Relaxed surfaces of TlV3O9 (C2/c)

Miller indices refer to the conventional cell with roughly a = 14.6 Å, b = 7.3 Å, c = 10.5 Å, beta = 126.0°. A slab's termination, or an adsorbate's site, needn't be the most stable one. Unless it was free, the lattice is the bulk crystal's, which may come from another functional.

A (100) slab (36 O, 4 Tl and 12 V atoms), relaxed in r2SCAN with the first 22 atoms held:
52
Lattice="7.3041 0 0 0 10.4415 0 0 0 26.3895" pbc="T T F"
O 4.969 1.43 9.794
O 2.335 6.65 9.794
O 3.003 3.392 10.113
O 4.301 8.612 10.113
V 6.561 0.876 10.329
V 0.743 6.097 10.329
O 0.19 2.18 10.728
O 7.114 7.401 10.728
O 0.91 5.1 11.643
O 6.394 10.321 11.643
Tl 1.826 3.087 11.949
Tl 5.478 8.307 11.949
O 2.742 1.073 12.255
O 4.563 6.294 12.255
O 3.462 3.993 13.17
O 3.842 9.214 13.17
V 2.909 0.077 13.569
V 4.395 5.297 13.569
O 0.649 2.782 13.786
O 6.655 8.002 13.786
O 5.987 4.744 14.104
O 1.317 9.964 14.104
O 0.644 10.229 6.257
O 6.127 5.663 6.476
O 0.234 3.531 6.7
Tl 0.946 1.682 6.981
V 6.43 4.595 7.578
O 7.216 7.96 7.65
V 0.729 9.297 7.767
O 2.931 1.813 7.883
O 4.373 6.926 8.012
O 4.956 3.701 8.103
O 2.395 8.975 8.074
O 0.066 0.089 8.948
V 3.922 2.604 8.985
O 7.273 5.209 8.996
V 3.427 7.768 8.966
V 7.075 3.623 14.933
O 3.623 6.187 14.903
V 0.27 8.79 14.914
O 3.715 0.86 14.954
O 6.041 2.414 15.82
O 1.307 7.694 15.795
O 0.713 4.461 15.894
O 6.585 9.58 16.02
V 4.376 2.096 16.134
O 3.559 3.433 16.251
V 2.783 6.803 16.321
Tl 4.601 9.714 16.919
O 3.891 7.864 17.202
O 2.478 5.732 17.419
O 4.295 1.165 17.643

A (100) slab with H2O added as an adsorbate (2 H, 37 O, 4 Tl and 12 V atoms), relaxed in r2SCAN with the first 15 atoms held:
55
Lattice="7.3041 0 0 0 10.4415 0 0 0 26.3895" pbc="T T F"
O 0.644 10.229 6.252
O 6.127 5.663 6.471
O 0.234 3.531 6.694
Tl 0.946 1.682 6.976
V 6.43 4.595 7.572
O 7.216 7.96 7.645
V 0.729 9.297 7.762
O 2.931 1.813 7.877
O 4.373 6.926 8.007
O 4.956 3.701 8.097
O 2.395 8.975 8.069
O 0.066 0.089 8.943
V 3.922 2.604 8.979
O 7.273 5.209 8.99
V 3.427 7.768 8.961
O 2.299 6.63 9.748
O 4.967 1.422 9.76
O 3.037 3.396 10.125
O 4.3 8.602 10.144
V 6.588 0.926 10.298
V 0.71 6.164 10.286
O 0.229 2.257 10.552
O 7.103 7.501 10.658
O 0.86 5.204 11.629
O 6.503 10.399 11.629
Tl 1.761 3.187 11.948
Tl 5.504 8.361 11.918
O 2.737 1.185 12.397
O 4.407 6.511 12.493
O 3.309 4.126 13.22
O 4.118 9.46 13.315
O 0.239 2.858 13.431
O 6.978 8.092 13.614
V 3.089 0.253 13.711
V 4.169 5.441 13.741
O 5.721 4.922 14.323
O 1.606 9.97 14.407
V 7.006 3.745 14.761
V 0.315 8.891 14.897
O 3.832 1.203 14.996
O 3.334 6.275 15.084
O 0.902 4.569 15.398
O 6.409 9.746 15.685
O 6.271 2.573 15.916
O 0.953 7.735 16.093
V 4.646 2.083 16.339
V 2.461 6.807 16.514
O 3.829 3.368 16.749
Tl 4.786 9.445 17.099
O 3.531 7.874 17.411
H 7.102 7.827 17.525
O 2.109 5.712 17.584
O 4.652 0.967 17.712
O 6.398 8.053 18.171
H 5.982 7.218 18.423

A (100) slab with H2O added as an adsorbate (2 H, 37 O, 4 Tl and 12 V atoms), relaxed in r2SCAN with the first 15 atoms held:
55
Lattice="7.3041 0 0 0 10.4415 0 0 0 26.3895" pbc="T T F"
O 0.644 10.229 6.252
O 6.127 5.663 6.471
O 0.234 3.531 6.694
Tl 0.946 1.682 6.976
V 6.43 4.595 7.572
O 7.216 7.96 7.645
V 0.729 9.297 7.762
O 2.931 1.813 7.877
O 4.373 6.926 8.007
O 4.956 3.701 8.097
O 2.395 8.975 8.069
O 0.066 0.089 8.943
V 3.922 2.604 8.979
O 7.273 5.209 8.99
V 3.427 7.768 8.961
O 4.96 1.415 9.76
O 2.304 6.621 9.751
O 3.038 3.399 10.121
O 4.309 8.597 10.137
V 6.582 0.928 10.294
V 0.717 6.157 10.286
O 0.207 2.273 10.547
O 7.122 7.503 10.663
O 0.86 5.196 11.63
O 6.505 10.408 11.629
Tl 1.741 3.177 11.942
Tl 5.522 8.357 11.909
O 2.694 1.16 12.275
O 4.455 6.453 12.431
O 3.285 4.139 13.223
O 4.04 9.414 13.196
O 0.248 2.857 13.474
V 3.056 0.238 13.6
V 4.177 5.441 13.71
O 6.934 8.118 13.657
O 5.709 4.91 14.328
O 1.563 10.034 14.333
O 3.857 1.222 14.814
V 6.976 3.721 14.799
V 0.311 8.95 14.904
O 3.334 6.373 15.014
O 0.854 4.527 15.484
O 6.443 9.807 15.714
O 6.189 2.549 15.938
O 1.052 7.845 16.113
V 4.542 2.051 16.229
V 2.545 6.937 16.448
O 3.675 3.326 16.551
O 3.756 7.997 17.36
O 2.266 5.811 17.501
O 4.422 0.979 17.655
Tl 5.463 9.713 17.725
H 7.027 7.835 17.951
H 4.093 7.458 18.092
O 6.407 8.18 18.614

A (100) slab with H2O added as an adsorbate (2 H, 37 O, 4 Tl and 12 V atoms), relaxed in r2SCAN with the first 15 atoms held:
55
Lattice="7.3041 0 0 0 10.4415 0 0 0 26.3895" pbc="T T F"
O 0.644 10.229 6.252
O 6.127 5.663 6.471
O 0.234 3.531 6.694
Tl 0.946 1.682 6.976
V 6.43 4.595 7.572
O 7.216 7.96 7.645
V 0.729 9.297 7.762
O 2.931 1.813 7.877
O 4.373 6.926 8.007
O 4.956 3.701 8.097
O 2.395 8.975 8.069
O 0.066 0.089 8.943
V 3.922 2.604 8.979
O 7.273 5.209 8.99
V 3.427 7.768 8.961
O 2.3 6.629 9.747
O 4.968 1.423 9.76
O 3.037 3.393 10.127
O 4.299 8.602 10.146
V 6.589 0.928 10.298
V 0.711 6.164 10.285
O 0.23 2.258 10.554
O 7.104 7.501 10.655
O 0.86 5.205 11.629
O 6.504 10.401 11.627
Tl 5.505 8.364 11.915
Tl 1.761 3.187 11.95
O 2.735 1.182 12.408
O 4.409 6.516 12.498
O 3.308 4.132 13.222
O 4.135 9.467 13.324
O 0.243 2.866 13.439
O 6.988 8.095 13.601
V 3.098 0.253 13.721
V 4.168 5.445 13.745
O 5.721 4.928 14.329
O 1.625 9.955 14.421
V 7.009 3.754 14.766
V 0.318 8.887 14.891
O 3.836 1.208 15.002
O 3.331 6.278 15.089
O 0.904 4.582 15.402
O 6.414 9.751 15.672
O 6.276 2.581 15.921
O 0.918 7.719 16.092
V 4.654 2.082 16.35
V 2.44 6.81 16.508
O 3.836 3.362 16.773
Tl 4.794 9.437 17.076
O 3.489 7.905 17.394
H 7.078 7.786 17.499
O 2.108 5.721 17.591
O 4.67 0.956 17.709
O 6.356 7.993 18.134
H 5.926 7.153 18.337

A (100) slab (36 O, 4 Tl and 12 V atoms), relaxed in r2SCAN with the first 15 atoms held:
52
Lattice="7.3041 0 0 0 10.4415 0 0 0 26.3895" pbc="T T F"
O 0.644 10.229 6.252
O 6.127 5.663 6.471
O 0.234 3.531 6.694
Tl 0.946 1.682 6.976
V 6.43 4.595 7.572
O 7.216 7.96 7.645
V 0.729 9.297 7.762
O 2.931 1.813 7.877
O 4.373 6.926 8.007
O 4.956 3.701 8.097
O 2.395 8.975 8.069
O 0.066 0.089 8.943
V 3.922 2.604 8.979
O 7.273 5.209 8.99
V 3.427 7.768 8.961
O 2.294 6.637 9.749
O 4.965 1.424 9.76
O 3.033 3.4 10.121
O 4.304 8.61 10.136
V 6.578 0.909 10.305
V 0.714 6.152 10.298
O 0.226 2.227 10.582
O 7.109 7.479 10.705
O 0.886 5.179 11.629
O 6.463 10.373 11.63
Tl 1.798 3.167 11.944
Tl 5.469 8.342 11.927
O 2.755 1.15 12.421
O 4.434 6.43 12.381
O 3.393 4.051 13.203
O 3.951 9.324 13.308
O 0.318 2.795 13.441
V 3.001 0.171 13.719
V 4.255 5.391 13.666
O 6.79 8.158 13.735
O 5.841 4.92 14.202
O 1.47 10.022 14.413
V 7.065 3.726 14.731
O 3.854 1.008 15.048
O 3.466 6.242 15.011
V 0.261 8.87 14.997
O 0.961 4.519 15.4
O 6.241 2.578 15.86
O 1.108 7.665 15.943
O 6.467 9.637 16.014
V 4.598 2.156 16.247
O 3.762 3.472 16.444
V 2.598 6.805 16.431
Tl 4.519 9.697 16.997
O 3.666 7.919 17.32
O 2.3 5.714 17.515
O 4.549 1.171 17.724

A (100) slab with NH3 added as an adsorbate (3 H, 1 N, 36 O, 4 Tl and 12 V atoms), relaxed in r2SCAN with the first 15 atoms held:
56
Lattice="7.3041 0 0 0 10.4415 0 0 0 26.3895" pbc="T T F"
O 0.644 10.229 6.252
O 6.127 5.663 6.471
O 0.234 3.531 6.694
Tl 0.946 1.682 6.976
V 6.43 4.595 7.572
O 7.216 7.96 7.645
V 0.729 9.297 7.762
O 2.931 1.813 7.877
O 4.373 6.926 8.007
O 4.956 3.701 8.097
O 2.395 8.975 8.069
O 0.066 0.089 8.943
V 3.922 2.604 8.979
O 7.273 5.209 8.99
V 3.427 7.768 8.961
O 4.979 1.43 9.78
O 2.322 6.609 9.753
O 3.01 3.38 10.101
O 4.311 8.615 10.124
V 6.588 0.91 10.319
V 0.744 6.122 10.293
O 0.215 2.238 10.672
O 7.157 7.466 10.683
O 0.903 5.154 11.637
O 6.503 10.34 11.608
Tl 5.496 8.296 11.872
Tl 1.759 3.155 12.014
O 2.638 1.138 12.389
O 4.471 6.381 12.376
O 3.608 3.878 12.995
O 4.132 9.486 13.178
V 4.234 5.285 13.6
V 3.017 0.149 13.657
O 6.704 7.979 13.7
O 0.554 3.105 13.834
O 1.536 9.709 14.135
O 5.74 4.969 14.427
O 3.061 5.911 14.78
V 0.267 8.775 14.85
O 3.63 1.071 15.034
V 6.945 3.793 15.065
O 6.58 9.797 15.743
O 6.01 2.491 15.906
O 3.512 8.373 15.916
O 0.877 7.564 15.999
O 0.55 4.592 16.108
V 2.583 6.959 16.104
V 4.434 1.918 16.389
O 3.569 3.14 16.885
Tl 4.998 9.303 17.122
H 6.463 6.969 17.182
O 2.98 6.359 17.54
O 4.527 0.762 17.748
H 4.912 6.668 17.787
N 5.738 7.28 17.836
H 6.125 7.247 18.772

A (100) slab (36 O, 4 Tl and 12 V atoms), relaxed in r2SCAN with the first 15 atoms held:
52
Lattice="7.3041 0 0 0 10.4415 0 0 0 26.3895" pbc="T T F"
O 0.644 10.229 6.252
O 6.127 5.663 6.471
O 0.234 3.531 6.694
Tl 0.946 1.682 6.976
V 6.43 4.595 7.572
O 7.216 7.96 7.645
V 0.729 9.297 7.762
O 2.931 1.813 7.877
O 4.373 6.926 8.007
O 4.956 3.701 8.097
O 2.395 8.975 8.069
O 0.066 0.089 8.943
V 3.922 2.604 8.979
O 7.273 5.209 8.99
V 3.427 7.768 8.961
O 2.273 6.648 9.736
O 4.954 1.432 9.814
O 2.944 3.434 9.994
O 4.287 8.549 10.201
V 6.571 0.908 10.317
V 0.714 6.12 10.31
O 0.187 2.238 10.676
O 7.061 7.399 10.712
O 0.909 5.13 11.649
O 6.455 10.351 11.616
Tl 1.823 3.156 11.917
Tl 5.461 8.347 12.007
O 2.567 1.044 12.224
O 3.835 3.897 12.512
O 4.364 6.569 12.688
V 4.342 5.116 13.514
O 7.091 8.177 13.507
O 4.213 9.661 13.517
V 3.033 0.404 13.678
O 0.819 2.981 13.878
O 5.992 4.743 14.085
O 1.711 10.058 14.556
O 3.699 1.692 14.679
O 3.241 5.04 14.848
V 0.449 8.808 14.889
V 7.17 3.807 14.96
O 3.853 7.245 15.567
O 0.826 4.89 15.812
O 1.216 7.555 15.833
O 6.54 9.443 15.803
O 6.243 2.62 15.905
V 2.345 6.152 16.019
V 4.589 1.973 16.212
Tl 4.318 9.063 16.161
O 4.433 0.444 17.061
O 3.802 3.022 17.074
O 2.612 5.905 17.54
